Relaxed point defects in PtSiSb (Pbca)

Each is one defect in a periodic cell, named by the atoms that it adds and removes. Nearby atoms may have rearranged, and its site needn't be the most stable one. Unless it was free, the lattice is the bulk crystal's, which may come from another functional.

One Pt vacancy (Pt31Sb32Si32, charge -2), relaxed in r2SCAN:
95
Lattice="0 -12.7507 0 0 -6.3753 11.5517 -12.7151 -6.3753 0" pbc="T T T"
Si -11.8 -14.245 0.844
Si -5.429 -14.223 0.847
Si -10.471 -11.029 0.845
Si -5.444 -7.87 0.846
Si -10.479 -17.372 0.911
Si -4.066 -11.08 0.888
Si -4.082 -4.694 0.853
Si -11.794 -7.731 1.001
Pt -9.572 -15.127 1.219
Pt -12.647 -11.987 1.222
Pt -6.282 -11.987 1.232
Pt -9.613 -8.802 1.238
Pt -3.263 -8.793 1.214
Pt -6.277 -5.621 1.222
Pt -3.283 -2.438 1.234
Sb -0.753 -9.678 1.805
Sb -7.093 -15.885 1.989
Sb -8.793 -12.676 2.003
Sb -2.339 -12.744 2.041
Sb -7.11 -9.523 2.005
Sb -2.415 -6.367 2.009
Sb -8.777 -6.334 2.005
Sb -0.757 -3.147 2.023
Sb -11.961 -19.215 3.502
Sb -10.303 -15.908 3.729
Sb -3.928 -15.883 3.772
Sb -11.974 -12.713 3.756
Sb -5.602 -12.708 3.76
Sb -10.303 -9.52 3.775
Sb -3.929 -9.509 3.757
Sb -5.62 -6.33 3.762
Pt -9.471 -18.363 4.53
Pt -6.44 -15.171 4.545
Pt -3.12 -11.984 4.547
Pt -6.432 -8.797 4.547
Pt -0.075 -8.813 4.505
Pt -0.098 -15.19 4.572
Pt -9.469 -11.981 4.555
Pt -3.106 -5.608 4.554
Si -0.889 -11.092 4.768
Si -7.289 -17.427 4.905
Si -8.632 -14.251 4.899
Si -2.265 -14.232 4.925
Si -7.277 -11.056 4.901
Si -8.623 -7.869 4.887
Si -2.252 -7.873 4.894
Si -0.919 -4.69 4.937
Si -11.802 -20.839 6.619
Si -10.469 -17.66 6.598
Si -4.092 -17.644 6.635
Si -11.818 -14.472 6.614
Si -5.44 -14.457 6.633
Si -10.468 -11.277 6.648
Si -4.107 -11.269 6.629
Si -5.431 -8.081 6.632
Pt -12.641 -16.745 6.945
Pt -9.612 -19.909 6.987
Pt -6.282 -16.71 6.997
Pt -9.624 -13.539 7.001
Pt -3.258 -13.533 7.017
Pt -12.643 -10.355 7.045
Pt -6.29 -10.334 6.997
Pt -3.241 -7.164 7.004
Sb -7.098 -19.177 7.765
Sb -8.805 -16.015 7.76
Sb -2.429 -16.012 7.801
Sb -7.108 -12.804 7.77
Sb -0.739 -12.813 7.754
Sb -8.801 -9.627 7.776
Sb -2.427 -9.642 7.762
Sb -0.736 -6.448 7.821
Sb -10.284 -19.147 9.539
Sb -5.621 -15.972 9.545
Sb -11.988 -15.933 9.531
Sb -5.607 -9.59 9.544
Sb -11.993 -22.363 9.613
Sb -3.904 -19.152 9.556
Sb -10.294 -12.761 9.604
Sb -3.925 -12.771 9.555
Pt -9.455 -23.041 10.337
Pt -6.418 -19.864 10.308
Pt -9.467 -16.674 10.307
Pt -3.112 -16.685 10.342
Pt -6.434 -13.492 10.312
Pt -0.073 -13.484 10.304
Pt -3.089 -10.299 10.316
Pt -0.066 -7.072 10.427
Si -8.608 -20.792 10.693
Si -7.282 -17.617 10.708
Si -8.618 -14.433 10.717
Si -2.26 -14.427 10.699
Si -7.278 -11.234 10.712
Si -0.907 -11.231 10.695
Si -2.248 -8.034 10.757
Si -0.924 -17.617 10.911

One Pt vacancy (Pt31Sb32Si32, charge -1, atomic moments summing to 0.6 μB), relaxed in r2SCAN:
95
Lattice="0 -12.7507 0 0 -6.3753 11.5517 -12.7151 -6.3753 0" pbc="T T T"
Si -11.8 -14.241 0.841
Si -5.428 -14.228 0.843
Si -10.478 -11.031 0.839
Si -5.442 -7.868 0.847
Si -4.092 -4.686 0.847
Si -10.469 -17.367 0.861
Si -4.092 -11.07 0.872
Si -11.799 -7.744 0.979
Pt -9.583 -15.14 1.222
Pt -12.653 -11.99 1.226
Pt -6.294 -11.991 1.235
Pt -9.616 -8.804 1.245
Pt -3.26 -8.803 1.222
Pt -6.288 -5.619 1.226
Pt -3.271 -2.435 1.239
Sb -0.738 -9.674 1.82
Sb -7.092 -15.887 1.996
Sb -8.806 -12.68 1.998
Sb -2.375 -12.714 2.026
Sb -7.106 -9.524 2.007
Sb -2.431 -6.358 2
Sb -8.795 -6.338 1.994
Sb -0.751 -3.145 2.021
Sb -11.98 -19.212 3.534
Sb -10.289 -15.897 3.745
Sb -3.924 -15.878 3.779
Sb -11.981 -12.713 3.763
Sb -5.615 -12.706 3.77
Sb -10.293 -9.515 3.783
Sb -3.923 -9.507 3.768
Sb -5.624 -6.331 3.77
Pt -9.476 -18.371 4.52
Pt -6.437 -15.171 4.549
Pt -3.123 -11.989 4.545
Pt -6.431 -8.797 4.548
Pt -0.069 -8.813 4.504
Pt -3.113 -5.61 4.55
Pt -0.091 -15.194 4.574
Pt -9.474 -11.983 4.553
Si -0.895 -11.093 4.785
Si -7.294 -17.429 4.907
Si -8.624 -14.246 4.911
Si -2.26 -14.236 4.932
Si -7.284 -11.054 4.91
Si -8.617 -7.872 4.905
Si -2.246 -7.871 4.901
Si -0.927 -4.693 4.938
Si -11.798 -20.836 6.625
Si -10.47 -17.661 6.596
Si -4.098 -17.647 6.635
Si -11.812 -14.472 6.614
Si -5.437 -14.457 6.638
Si -10.47 -11.277 6.647
Si -4.107 -11.27 6.631
Si -5.427 -8.084 6.635
Pt -12.641 -16.742 6.945
Pt -9.608 -19.906 6.992
Pt -6.287 -16.712 6.995
Pt -9.621 -13.538 7.003
Pt -3.254 -13.532 7.019
Pt -12.646 -10.352 7.036
Pt -6.288 -10.335 6.997
Pt -3.239 -7.162 7.003
Sb -7.093 -19.178 7.766
Sb -8.806 -16.016 7.76
Sb -2.433 -16.014 7.799
Sb -7.104 -12.803 7.773
Sb -0.737 -12.81 7.758
Sb -8.796 -9.627 7.769
Sb -2.426 -9.64 7.762
Sb -0.733 -6.446 7.812
Sb -10.281 -19.145 9.542
Sb -5.617 -15.971 9.542
Sb -11.986 -15.936 9.528
Sb -5.605 -9.587 9.543
Sb -11.992 -22.358 9.598
Sb -3.899 -19.155 9.558
Sb -10.283 -12.766 9.596
Sb -3.919 -12.771 9.56
Pt -9.449 -23.038 10.32
Pt -6.417 -19.863 10.309
Pt -9.467 -16.673 10.309
Pt -3.107 -16.686 10.342
Pt -6.428 -13.494 10.315
Pt -0.069 -13.486 10.306
Pt -3.089 -10.297 10.316
Pt -0.057 -7.075 10.414
Si -8.604 -20.792 10.694
Si -7.282 -17.617 10.708
Si -8.611 -14.437 10.719
Si -2.255 -14.431 10.705
Si -7.274 -11.236 10.704
Si -0.908 -11.232 10.695
Si -2.237 -8.038 10.752
Si -0.917 -17.626 10.886

One Si vacancy (Pt32Sb32Si31, charge -2), relaxed in r2SCAN:
95
Lattice="0 -12.7507 0 0 -6.3753 11.5517 -12.7151 -6.3753 0" pbc="T T T"
Si -5.439 -14.248 0.847
Si -10.47 -11.052 0.85
Si -4.108 -11.057 0.829
Si -11.803 -7.88 0.824
Si -4.1 -4.682 0.845
Si -10.477 -17.416 0.854
Si -11.803 -14.244 0.869
Si -5.438 -7.864 0.854
Pt -12.65 -18.377 1.224
Pt -6.296 -11.995 1.235
Pt -9.617 -8.81 1.245
Pt -3.264 -8.81 1.217
Pt -6.297 -5.617 1.24
Pt -3.25 -2.432 1.217
Pt -9.621 -15.178 1.263
Pt -12.646 -11.996 1.255
Sb -7.117 -15.893 2.01
Sb -8.813 -12.708 2.016
Sb -2.442 -12.711 1.982
Sb -7.109 -9.522 2.008
Sb -0.754 -9.542 1.982
Sb -8.817 -6.33 1.999
Sb -2.434 -6.34 1.998
Sb -0.737 -3.145 1.998
Sb -11.996 -19.066 3.771
Sb -3.925 -15.881 3.763
Sb -11.998 -12.746 3.838
Sb -5.627 -12.711 3.775
Sb -10.301 -9.502 3.786
Sb -3.93 -9.5 3.77
Sb -5.625 -6.331 3.782
Sb -10.35 -15.858 3.858
Pt -9.478 -18.355 4.542
Pt -6.445 -15.177 4.545
Pt -0.083 -15.154 4.537
Pt -3.121 -11.987 4.534
Pt -0.151 -8.826 4.472
Pt -3.115 -5.599 4.542
Pt -9.481 -11.975 4.563
Pt -6.446 -8.799 4.557
Si -7.299 -17.433 4.915
Si -2.262 -14.238 4.912
Si -7.288 -11.056 4.911
Si -0.931 -11.03 4.92
Si -8.633 -7.861 4.931
Si -2.242 -7.868 4.905
Si -0.92 -4.676 4.947
Si -8.627 -14.234 4.954
Si -11.806 -20.817 6.631
Si -4.101 -17.668 6.641
Si -10.518 -17.604 6.6
Si -5.424 -14.492 6.61
Si -4.091 -11.262 6.626
Si -10.459 -11.24 6.646
Si -5.434 -8.076 6.636
Pt -9.619 -19.879 7.017
Pt -12.702 -16.818 7
Pt -6.296 -16.72 7
Pt -3.264 -13.547 7.002
Pt -12.628 -10.319 7.004
Pt -6.287 -10.335 7.003
Pt -3.235 -7.174 6.972
Pt -9.486 -13.409 7.052
Sb -0.4 -6.673 7.57
Sb -7.102 -19.174 7.78
Sb -8.822 -15.963 7.76
Sb -2.413 -16.037 7.763
Sb -7.009 -12.793 7.8
Sb -0.753 -12.83 7.801
Sb -8.797 -9.6 7.787
Sb -2.409 -9.632 7.762
Sb -11.977 -22.359 9.547
Sb -3.87 -19.165 9.513
Sb -11.966 -15.974 9.481
Sb -5.613 -15.978 9.543
Sb -5.599 -9.593 9.543
Sb -10.279 -19.148 9.566
Sb -10.259 -12.762 9.572
Sb -3.902 -12.784 9.56
Pt -9.455 -23.045 10.334
Pt -6.416 -19.871 10.318
Pt -9.46 -16.685 10.326
Pt -3.095 -16.695 10.301
Pt -6.429 -13.501 10.33
Pt -0.07 -13.505 10.332
Pt -3.09 -10.318 10.316
Pt -0.045 -7.142 10.296
Si -8.615 -20.801 10.735
Si -0.912 -17.67 10.656
Si -7.278 -17.621 10.707
Si -2.247 -14.456 10.702
Si -8.616 -14.444 10.721
Si -7.274 -11.229 10.723
Si -0.885 -11.23 10.715
Si -2.224 -8.075 10.682

One Si vacancy (Pt32Sb32Si31, charge -4), relaxed in r2SCAN:
95
Lattice="0 -12.7507 0 0 -6.3753 11.5517 -12.7151 -6.3753 0" pbc="T T T"
Si -5.445 -14.25 0.844
Si -10.465 -11.055 0.848
Si -4.101 -11.061 0.836
Si -11.806 -7.891 0.816
Si -4.092 -4.686 0.849
Si -10.465 -17.427 0.85
Si -11.813 -14.258 0.866
Si -5.438 -7.86 0.861
Pt -12.635 -18.392 1.229
Pt -6.294 -11.991 1.232
Pt -9.617 -8.81 1.233
Pt -3.264 -8.811 1.221
Pt -6.289 -5.606 1.246
Pt -3.251 -2.43 1.222
Pt -9.624 -15.182 1.258
Pt -12.641 -12.001 1.252
Sb -7.115 -15.887 2.02
Sb -8.805 -12.711 2.012
Sb -2.434 -12.714 1.991
Sb -0.76 -9.554 1.986
Sb -7.108 -9.516 1.998
Sb -8.802 -6.334 1.996
Sb -2.427 -6.345 2.004
Sb -0.738 -3.151 2.002
Sb -11.99 -19.062 3.778
Sb -3.93 -15.875 3.775
Sb -11.99 -12.745 3.835
Sb -5.631 -12.695 3.784
Sb -10.297 -9.501 3.777
Sb -3.933 -9.495 3.776
Sb -5.615 -6.325 3.78
Sb -10.347 -15.851 3.855
Pt -9.47 -18.349 4.539
Pt -0.077 -15.152 4.538
Pt -3.117 -11.981 4.54
Pt -6.454 -8.789 4.534
Pt -0.148 -8.816 4.484
Pt -3.107 -5.588 4.548
Pt -6.444 -15.162 4.559
Pt -9.472 -11.966 4.555
Si -7.285 -17.427 4.916
Si -2.257 -14.237 4.915
Si -7.276 -11.041 4.932
Si -0.928 -11.019 4.92
Si -8.634 -7.86 4.928
Si -2.24 -7.861 4.913
Si -0.912 -4.675 4.942
Si -8.63 -14.232 4.966
Si -11.801 -20.827 6.639
Si -4.102 -17.664 6.648
Si -10.509 -17.608 6.607
Si -4.081 -11.268 6.64
Si -5.439 -8.067 6.624
Si -5.456 -14.441 6.653
Si -10.462 -11.267 6.657
Pt -9.62 -19.883 7.01
Pt -12.694 -16.822 6.999
Pt -6.297 -16.709 7.006
Pt -3.249 -13.554 7.003
Pt -9.514 -13.425 7.023
Pt -12.629 -10.323 7.001
Pt -6.248 -10.317 7.005
Pt -3.241 -7.17 6.976
Sb -0.442 -6.673 7.566
Sb -7.108 -19.169 7.786
Sb -8.839 -15.96 7.752
Sb -2.408 -16.039 7.771
Sb -7.071 -12.751 7.824
Sb -0.748 -12.834 7.792
Sb -8.779 -9.612 7.777
Sb -2.397 -9.625 7.77
Sb -11.973 -22.369 9.544
Sb -3.889 -19.169 9.513
Sb -11.967 -15.975 9.483
Sb -5.599 -15.974 9.544
Sb -10.294 -12.777 9.524
Sb -3.916 -12.792 9.546
Sb -5.599 -9.595 9.544
Sb -10.283 -19.154 9.553
Pt -9.451 -23.066 10.327
Pt -6.427 -19.872 10.321
Pt -9.462 -16.686 10.323
Pt -3.091 -16.706 10.311
Pt -6.415 -13.511 10.337
Pt -0.068 -13.513 10.33
Pt -3.095 -10.327 10.321
Pt -0.061 -7.151 10.296
Si -8.624 -20.81 10.724
Si -0.906 -17.673 10.666
Si -7.273 -17.615 10.697
Si -2.252 -14.455 10.699
Si -8.625 -14.433 10.698
Si -7.268 -11.259 10.705
Si -0.885 -11.239 10.707
Si -2.242 -8.077 10.669

One Si vacancy (Pt32Sb32Si31, charge -1, atomic moments summing to 0.6 μB), relaxed in r2SCAN:
95
Lattice="0 -12.7507 0 0 -6.3753 11.5517 -12.7151 -6.3753 0" pbc="T T T"
Si -5.435 -14.246 0.847
Si -10.468 -11.055 0.847
Si -4.109 -11.062 0.834
Si -11.801 -7.878 0.821
Si -4.101 -4.682 0.846
Si -10.472 -17.421 0.85
Si -11.794 -14.241 0.873
Si -5.443 -7.863 0.856
Pt -12.65 -18.372 1.223
Pt -6.295 -11.996 1.237
Pt -9.615 -8.811 1.24
Pt -3.269 -8.812 1.225
Pt -6.296 -5.62 1.24
Pt -3.249 -2.432 1.219
Pt -9.617 -15.182 1.261
Pt -12.646 -11.999 1.255
Sb -7.11 -15.894 2.008
Sb -8.808 -12.709 2.014
Sb -2.442 -12.714 1.988
Sb -7.107 -9.528 2.009
Sb -0.749 -9.543 1.972
Sb -8.816 -6.334 2
Sb -2.439 -6.339 2
Sb -0.736 -3.145 2.001
Sb -11.998 -19.066 3.774
Sb -10.34 -15.854 3.84
Sb -3.925 -15.881 3.762
Sb -11.997 -12.736 3.834
Sb -5.627 -12.713 3.775
Sb -10.296 -9.501 3.779
Sb -3.934 -9.506 3.774
Sb -5.629 -6.33 3.784
Pt -9.481 -18.352 4.547
Pt -6.442 -15.178 4.545
Pt -0.081 -15.158 4.54
Pt -3.121 -11.987 4.541
Pt -0.152 -8.82 4.459
Pt -3.12 -5.601 4.542
Pt -9.481 -11.975 4.56
Pt -6.443 -8.801 4.556
Si -7.301 -17.429 4.916
Si -8.622 -14.231 4.946
Si -2.262 -14.241 4.911
Si -7.289 -11.057 4.908
Si -0.932 -11.031 4.934
Si -8.63 -7.859 4.925
Si -2.253 -7.867 4.902
Si -0.929 -4.674 4.935
Si -11.79 -20.822 6.623
Si -4.104 -17.666 6.64
Si -10.51 -17.605 6.61
Si -5.419 -14.493 6.611
Si -4.097 -11.261 6.626
Si -10.453 -11.238 6.641
Si -5.435 -8.074 6.634
Pt -9.613 -19.876 7.012
Pt -12.706 -16.817 7.026
Pt -6.295 -16.717 6.999
Pt -3.261 -13.541 7.003
Pt -9.478 -13.411 7.045
Pt -12.628 -10.32 6.995
Pt -6.29 -10.332 7.003
Pt -3.235 -7.174 6.975
Sb -0.443 -6.662 7.573
Sb -7.1 -19.169 7.779
Sb -8.814 -15.96 7.762
Sb -2.418 -16.037 7.766
Sb -7.005 -12.79 7.801
Sb -0.75 -12.845 7.797
Sb -8.796 -9.596 7.786
Sb -2.426 -9.633 7.772
Sb -11.98 -22.359 9.54
Sb -3.87 -19.165 9.516
Sb -11.958 -15.972 9.495
Sb -5.616 -15.98 9.543
Sb -5.603 -9.592 9.543
Sb -10.276 -19.151 9.565
Sb -10.255 -12.765 9.563
Sb -3.908 -12.783 9.562
Pt -9.457 -23.045 10.33
Pt -6.414 -19.872 10.319
Pt -9.458 -16.689 10.326
Pt -3.097 -16.695 10.309
Pt -6.432 -13.503 10.33
Pt -0.072 -13.51 10.337
Pt -3.092 -10.317 10.318
Pt -0.046 -7.135 10.288
Si -8.61 -20.802 10.733
Si -0.917 -17.666 10.661
Si -7.279 -17.625 10.708
Si -2.252 -14.456 10.708
Si -8.616 -14.447 10.718
Si -7.275 -11.23 10.725
Si -0.889 -11.229 10.715
Si -2.224 -8.076 10.687

One Si vacancy (Pt32Sb32Si31, charge -3, atomic moments summing to 0.6 μB), relaxed in r2SCAN:
95
Lattice="0 -12.7507 0 0 -6.3753 11.5517 -12.7151 -6.3753 0" pbc="T T T"
Si -5.44 -14.249 0.846
Si -10.468 -11.052 0.848
Si -4.106 -11.059 0.833
Si -11.802 -7.885 0.819
Si -4.097 -4.683 0.846
Si -10.472 -17.42 0.851
Si -11.805 -14.249 0.866
Si -5.438 -7.867 0.856
Pt -12.644 -18.384 1.225
Pt -6.295 -11.994 1.235
Pt -9.615 -8.81 1.241
Pt -3.261 -8.812 1.221
Pt -6.293 -5.615 1.241
Pt -3.25 -2.432 1.219
Pt -9.621 -15.18 1.26
Pt -12.644 -11.998 1.254
Sb -7.114 -15.893 2.013
Sb -8.811 -12.707 2.014
Sb -2.438 -12.712 1.985
Sb -7.107 -9.521 2.007
Sb -0.752 -9.546 1.983
Sb -8.811 -6.33 1.997
Sb -2.433 -6.342 1.998
Sb -0.736 -3.146 1.999
Sb -11.995 -19.064 3.774
Sb -3.924 -15.876 3.769
Sb -11.993 -12.745 3.836
Sb -5.628 -12.703 3.78
Sb -10.296 -9.503 3.784
Sb -3.93 -9.497 3.776
Sb -5.622 -6.327 3.78
Sb -10.346 -15.852 3.857
Pt -9.476 -18.352 4.541
Pt -0.078 -15.154 4.537
Pt -3.118 -11.985 4.537
Pt -6.448 -8.793 4.548
Pt -0.148 -8.821 4.478
Pt -3.111 -5.594 4.542
Pt -6.442 -15.17 4.552
Pt -9.477 -11.973 4.56
Si -7.294 -17.429 4.915
Si -2.257 -14.238 4.916
Si -7.285 -11.048 4.921
Si -0.929 -11.024 4.92
Si -8.633 -7.86 4.929
Si -2.239 -7.864 4.912
Si -0.916 -4.677 4.945
Si -8.625 -14.234 4.962
Si -11.803 -20.822 6.635
Si -4.103 -17.667 6.642
Si -10.515 -17.604 6.605
Si -5.437 -14.466 6.633
Si -4.088 -11.267 6.633
Si -5.434 -8.07 6.632
Si -10.462 -11.261 6.653
Pt -9.619 -19.88 7.014
Pt -12.7 -16.816 6.998
Pt -6.297 -16.714 7.002
Pt -3.253 -13.551 7.004
Pt -9.499 -13.422 7.038
Pt -12.628 -10.322 7.003
Pt -6.27 -10.325 7.003
Pt -3.238 -7.17 6.976
Sb -0.44 -6.675 7.569
Sb -7.104 -19.171 7.782
Sb -8.832 -15.964 7.756
Sb -2.411 -16.041 7.767
Sb -7.039 -12.773 7.809
Sb -0.749 -12.829 7.797
Sb -8.791 -9.607 7.778
Sb -2.405 -9.629 7.764
Sb -11.977 -22.365 9.546
Sb -3.88 -19.168 9.515
Sb -11.966 -15.974 9.482
Sb -5.608 -15.975 9.543
Sb -10.277 -12.772 9.548
Sb -5.601 -9.592 9.544
Sb -10.281 -19.15 9.561
Sb -3.906 -12.79 9.555
Pt -9.454 -23.054 10.328
Pt -6.42 -19.871 10.32
Pt -9.461 -16.684 10.325
Pt -3.095 -16.699 10.307
Pt -6.42 -13.504 10.332
Pt -0.068 -13.507 10.33
Pt -3.094 -10.322 10.317
Pt -0.053 -7.147 10.295
Si -8.619 -20.804 10.729
Si -0.911 -17.673 10.659
Si -7.276 -17.618 10.703
Si -2.247 -14.456 10.703
Si -8.619 -14.438 10.71
Si -7.272 -11.244 10.711
Si -0.886 -11.234 10.711
Si -2.234 -8.076 10.675

One Sb vacancy (Pt32Sb31Si32, charge -1), relaxed in r2SCAN:
95
Lattice="0 -12.7507 0 0 -6.3753 11.5517 -12.7151 -6.3753 0" pbc="T T T"
Si -5.42 -14.242 0.839
Si -10.469 -11.039 0.843
Si -5.442 -7.88 0.841
Si -4.103 -4.675 0.84
Si -10.455 -17.425 0.884
Si -11.787 -14.245 0.85
Si -4.071 -11.085 0.856
Si -11.794 -7.782 0.899
Pt -12.638 -18.295 1.182
Pt -9.597 -15.175 1.233
Pt -12.646 -11.998 1.225
Pt -6.276 -11.995 1.227
Pt -9.616 -8.796 1.227
Pt -3.252 -8.813 1.223
Pt -6.29 -5.624 1.225
Pt -3.245 -2.433 1.231
Sb -7.09 -15.895 1.99
Sb -8.798 -12.704 1.992
Sb -2.347 -12.721 2.004
Sb -7.108 -9.525 1.991
Sb -0.727 -9.536 1.987
Sb -8.82 -6.336 2.032
Sb -2.435 -6.34 1.99
Sb -0.726 -3.116 1.992
Sb -3.944 -9.495 3.741
Sb -10.281 -15.932 3.76
Sb -3.905 -15.853 3.783
Sb -11.971 -12.71 3.765
Sb -5.619 -12.695 3.758
Sb -10.331 -9.465 3.763
Sb -5.638 -6.333 3.756
Pt -0.124 -15.261 4.512
Pt -6.43 -15.156 4.539
Pt -9.474 -11.966 4.543
Pt -3.107 -11.979 4.536
Pt -6.437 -8.802 4.54
Pt -0.066 -8.819 4.535
Pt -3.119 -5.609 4.544
Pt -9.357 -18.338 4.61
Si -7.232 -17.386 4.915
Si -8.633 -14.235 4.894
Si -2.195 -14.217 4.919
Si -7.289 -11.052 4.911
Si -8.622 -7.88 4.899
Si -2.268 -7.861 4.895
Si -0.924 -4.682 4.935
Si -1.163 -10.836 5.065
Si -11.813 -20.828 6.493
Si -4.094 -17.639 6.636
Si -11.777 -14.467 6.633
Si -5.429 -14.45 6.632
Si -10.462 -11.267 6.638
Si -4.118 -11.288 6.645
Si -5.438 -8.082 6.627
Si -10.431 -17.661 6.651
Pt -9.611 -19.917 6.983
Pt -12.619 -16.744 6.991
Pt -6.274 -16.702 7.012
Pt -9.601 -13.531 7.002
Pt -3.245 -13.528 7.003
Pt -12.635 -10.372 7.048
Pt -6.292 -10.335 6.997
Pt -3.245 -7.162 6.994
Sb -0.711 -12.846 7.749
Sb -7.096 -19.18 7.772
Sb -8.791 -16 7.779
Sb -2.416 -16.007 7.769
Sb -7.098 -12.8 7.771
Sb -8.798 -9.629 7.78
Sb -2.443 -9.635 7.768
Sb -0.737 -6.454 7.763
Sb -10.278 -19.178 9.542
Sb -3.908 -19.171 9.549
Sb -11.966 -15.99 9.545
Sb -5.611 -9.608 9.542
Sb -11.967 -22.372 9.561
Sb -5.607 -15.984 9.553
Sb -10.281 -12.792 9.561
Sb -3.908 -12.797 9.556
Pt -9.454 -23.074 10.332
Pt -6.42 -19.884 10.312
Pt -9.459 -16.705 10.313
Pt -3.1 -16.703 10.31
Pt -6.421 -13.511 10.313
Pt -0.064 -13.523 10.311
Pt -3.091 -10.325 10.31
Pt -0.071 -7.157 10.28
Si -8.608 -20.825 10.7
Si -0.923 -17.664 10.684
Si -7.281 -17.639 10.701
Si -2.245 -14.462 10.699
Si -8.615 -14.445 10.709
Si -7.277 -11.26 10.7
Si -0.907 -11.266 10.697
Si -2.237 -8.074 10.713

One Sb vacancy (Pt32Sb31Si32, charge -3), relaxed in r2SCAN:
95
Lattice="0 -12.7507 0 0 -6.3753 11.5517 -12.7151 -6.3753 0" pbc="T T T"
Si -5.446 -7.88 0.846
Si -4.101 -4.679 0.844
Si -10.464 -17.438 0.902
Si -11.799 -14.252 0.852
Si -5.434 -14.254 0.853
Si -4.066 -11.092 0.858
Si -10.461 -11.044 0.855
Si -11.796 -7.768 0.91
Pt -12.649 -18.302 1.173
Pt -9.608 -15.177 1.231
Pt -12.643 -12.001 1.225
Pt -6.275 -11.997 1.229
Pt -9.62 -8.799 1.218
Pt -3.254 -8.814 1.216
Pt -6.291 -5.629 1.224
Pt -3.247 -2.438 1.234
Sb -7.108 -15.911 2.008
Sb -8.794 -12.715 1.998
Sb -2.342 -12.726 2.01
Sb -0.735 -9.552 1.975
Sb -7.119 -9.524 1.992
Sb -2.428 -6.343 1.991
Sb -0.719 -3.113 1.992
Sb -8.826 -6.339 2.05
Sb -10.327 -15.983 3.745
Sb -3.962 -9.491 3.736
Sb -5.596 -6.33 3.744
Sb -3.895 -15.852 3.793
Sb -11.966 -12.702 3.765
Sb -5.612 -12.685 3.76
Sb -10.322 -9.443 3.765
Pt -0.122 -15.278 4.517
Pt -6.411 -15.152 4.54
Pt -9.468 -11.963 4.546
Pt -3.101 -11.963 4.54
Pt -6.447 -8.782 4.541
Pt -0.078 -8.793 4.529
Pt -3.096 -5.619 4.541
Pt -9.324 -18.314 4.612
Si -7.202 -17.4 4.909
Si -8.653 -14.266 4.869
Si -2.172 -14.202 4.905
Si -7.283 -11.041 4.915
Si -2.275 -7.871 4.897
Si -8.613 -7.832 4.902
Si -0.913 -4.694 4.939
Si -1.165 -10.807 5.066
Si -11.822 -20.824 6.478
Si -10.425 -17.668 6.62
Si -4.085 -17.638 6.626
Si -11.782 -14.474 6.619
Si -5.424 -14.443 6.626
Si -10.456 -11.266 6.642
Si -4.109 -11.277 6.646
Si -5.461 -8.066 6.634
Pt -9.635 -19.931 6.995
Pt -12.608 -16.742 6.995
Pt -6.25 -16.691 7.015
Pt -9.602 -13.54 6.99
Pt -3.241 -13.522 6.997
Pt -12.63 -10.371 7.044
Pt -6.284 -10.333 7.005
Pt -3.254 -7.163 6.995
Sb -0.71 -12.843 7.745
Sb -7.118 -19.164 7.782
Sb -8.783 -16.01 7.775
Sb -2.412 -16.003 7.762
Sb -7.102 -12.802 7.767
Sb -8.794 -9.625 7.79
Sb -2.435 -9.63 7.773
Sb -0.738 -6.455 7.761
Sb -10.286 -19.178 9.543
Sb -11.969 -22.381 9.554
Sb -3.914 -19.174 9.551
Sb -11.963 -15.985 9.55
Sb -5.613 -15.984 9.556
Sb -10.289 -12.794 9.55
Sb -3.911 -12.801 9.55
Sb -5.607 -9.61 9.551
Pt -9.457 -23.084 10.342
Pt -6.424 -19.889 10.317
Pt -9.458 -16.708 10.317
Pt -3.105 -16.702 10.308
Pt -6.428 -13.509 10.31
Pt -0.066 -13.527 10.311
Pt -3.087 -10.332 10.315
Pt -0.08 -7.157 10.271
Si -8.616 -20.831 10.7
Si -0.924 -17.654 10.691
Si -7.28 -17.644 10.701
Si -2.248 -14.462 10.692
Si -8.625 -14.439 10.703
Si -7.275 -11.257 10.708
Si -0.9 -11.268 10.7
Si -2.239 -8.074 10.715
